Relaxed surfaces of NaTi6B10Sb2 (P-3m1)

Miller indices refer to the conventional cell with roughly a = 3.1 Å, c = 25.8 Å. A slab's termination, or an adsorbate's site, needn't be the most stable one. Unless it was free, the lattice is the bulk crystal's, which may come from another functional.

A (10-10) slab (40 B, 4 Na, 8 Sb and 24 Ti atoms), relaxed in r2SCAN+rVV10 with the first 38 atoms held:
76
Lattice="3.0778 0 0 0 25.5678 0 0 0 26.3703" pbc="T T F"
B 1.539 0 10.964
B 1.539 3.192 10.964
B 1.539 6.398 10.964
Sb 1.539 15.407 10.964
B 1.539 19.185 10.964
B 1.539 22.377 10.964
Ti 0 1.592 11.852
Ti 0 4.788 11.852
Ti 0 7.924 11.852
Na 0 12.784 11.852
Ti 0 17.644 11.852
Ti 0 20.78 11.852
Ti 0 23.976 11.852
B 1.539 0 12.741
B 1.539 3.191 12.741
B 1.539 6.383 12.741
Sb 1.539 10.161 12.741
B 1.539 19.17 12.741
B 1.539 22.376 12.741
B 0 0 13.629
B 0 3.192 13.629
B 0 6.398 13.629
Sb 0 15.407 13.629
B 0 19.185 13.629
B 0 22.377 13.629
Ti 1.539 1.592 14.518
Ti 1.539 4.788 14.518
Ti 1.539 7.924 14.518
Na 1.539 12.784 14.518
Ti 1.539 17.644 14.518
Ti 1.539 20.78 14.518
Ti 1.539 23.976 14.518
B 0 0 15.406
B 0 3.191 15.406
B 0 6.383 15.406
Sb 0 10.161 15.406
B 0 19.17 15.406
B 0 22.376 15.406
Sb 0 15.899 7.633
B 1.539 3.197 7.732
B 1.539 25.52 7.75
B 1.539 6.535 7.801
Na 1.539 13.132 8.186
B 0 3.212 8.271
B 0 6.545 8.302
B 0 25.474 8.276
Ti 1.539 1.572 9.243
Ti 1.539 17.651 9.245
Ti 1.539 4.839 9.25
Sb 0 10.476 9.326
Ti 1.539 23.939 9.294
Ti 1.539 8.113 9.35
Ti 1.539 20.761 9.374
B 0 3.201 10.081
B 0 6.449 10.088
B 0 19.169 10.087
B 0 22.344 10.092
B 0 25.544 10.091
B 1.539 0.033 16.28
B 1.539 3.193 16.288
B 1.539 6.388 16.286
B 1.539 19.129 16.285
B 1.539 22.393 16.283
Ti 0 1.607 17.012
Ti 0 4.792 17.012
Sb 1.539 15.123 17.029
Ti 0 17.487 17.044
Ti 0 7.915 17.126
Ti 0 20.759 17.129
Ti 0 24.003 17.075
B 1.539 19.048 18.076
B 1.539 22.446 18.099
Na 0 12.439 18.165
B 0 19.075 18.583
B 0 22.399 18.62
Sb 1.539 9.669 18.741

A (10-12) slab (40 B, 4 Na, 8 Sb and 24 Ti atoms), relaxed in r2SCAN+rVV10 with the first 30 atoms held:
76
Lattice="3.0778 0 0 0 26.1177 0 0 0 24.8246" pbc="T T F"
B 0 5.523 10.671
B 1.539 18.585 10.672
Sb 0 14.719 10.773
Ti 0 23.471 10.783
B 1.539 2.218 10.889
Na 1.539 11.971 11.108
B 1.539 21.724 11.326
Ti 0 0.471 11.433
Sb 0 9.222 11.442
B 1.539 5.357 11.544
B 0 18.418 11.544
B 1.539 24.848 11.977
Ti 0 3.599 12.085
Ti 1.539 16.728 12.1
B 0 21.543 12.196
B 1.539 1.854 12.629
Ti 0 6.669 12.725
Ti 1.539 19.799 12.74
B 0 24.667 12.847
B 1.539 4.979 13.28
B 0 18.041 13.281
Sb 1.539 14.175 13.383
Ti 1.539 22.927 13.392
B 0 1.674 13.499
Na 0 11.427 13.717
B 0 21.18 13.935
Ti 1.539 26.044 14.042
Sb 1.539 8.678 14.051
B 0 4.812 14.153
B 1.539 17.874 14.154
Ti 0 7.612 7.612
B 1.539 2.934 7.742
Na 0 12.75 7.689
Ti 1.539 20.828 7.714
Sb 1.539 15.565 7.777
B 0 25.589 7.793
B 1.539 6.127 8.15
Sb 1.539 9.885 8.097
B 0 2.744 8.219
B 0 19.26 8.165
Ti 1.539 24.063 8.24
B 0 22.26 8.736
Ti 1.539 0.891 8.807
B 0 5.888 8.941
B 1.539 18.959 8.895
Ti 1.539 4.172 9.545
Ti 0 17.311 9.459
B 0 25.368 9.455
B 1.539 22.086 9.602
B 0 2.362 10
Ti 1.539 7.259 10.14
Ti 0 20.357 10.2
B 1.539 25.192 10.29
B 0 24.323 14.534
Ti 1.539 3.04 14.624
Ti 0 16.138 14.685
B 1.539 21.035 14.825
B 0 1.311 15.222
Ti 0 19.226 15.28
Ti 1.539 6.087 15.366
B 1.539 24.147 15.369
B 0 4.438 15.929
B 1.539 17.509 15.884
Ti 0 22.507 16.018
B 1.539 1.138 16.089
B 1.539 20.653 16.606
Ti 0 25.452 16.584
B 1.539 4.138 16.66
Sb 0 13.512 16.728
B 0 17.27 16.675
Sb 0 7.832 17.048
B 1.539 23.926 17.031
Ti 0 2.569 17.111
Na 1.539 10.647 17.136
B 0 20.463 17.083
Ti 1.539 15.786 17.213
